Relaxed crystal structures

Hg3Se2S (Imm2), relaxed in r2SCAN+rVV10:
{"group": "Imm2", "cell": {"a": 4.281, "b": 12.864, "c": 6.062}, "sites": [["Hg", "2a", 0, 0, 0], ["Hg", "4d", 0, 0.3395, 0.0196], ["Se", "4d", 0, 0.1661, 0.261], ["S", "2b", 0, 0.5, 0.2659]]}

Hg3Se2S (Imm2), relaxed in PBEsol:
{"group": "Imm2", "cell": {"a": 4.27, "b": 12.833, "c": 6.048}, "sites": [["Hg", "2a", 0, 0, 0], ["Hg", "4d", 0, 0.3394, 0.0197], ["Se", "4d", 0, 0.1661, 0.2611], ["S", "2b", 0, 0.5, 0.2656]]}

Cu3Te2Se (Imm2), relaxed in r2SCAN+rVV10:
{"group": "Imm2", "cell": {"a": 3.89, "b": 11.824, "c": 5.946}, "sites": [["Cu", "2a", 0, 0, 0], ["Cu", "4d", 0, 0.3432, 0.0417], ["Te", "4d", 0, 0.1639, 0.2727], ["Se", "2b", 0, 0.5, 0.2813]]}

Cu3Se2S (Imm2), relaxed in r2SCAN+rVV10:
{"group": "Imm2", "cell": {"a": 3.747, "b": 11.302, "c": 5.345}, "sites": [["Cu", "2a", 0, 0, 0], ["Cu", "4d", 0, 0.3413, 0.0347], ["Se", "4d", 0, 0.1654, 0.2699], ["S", "2b", 0, 0.5, 0.2768]]}
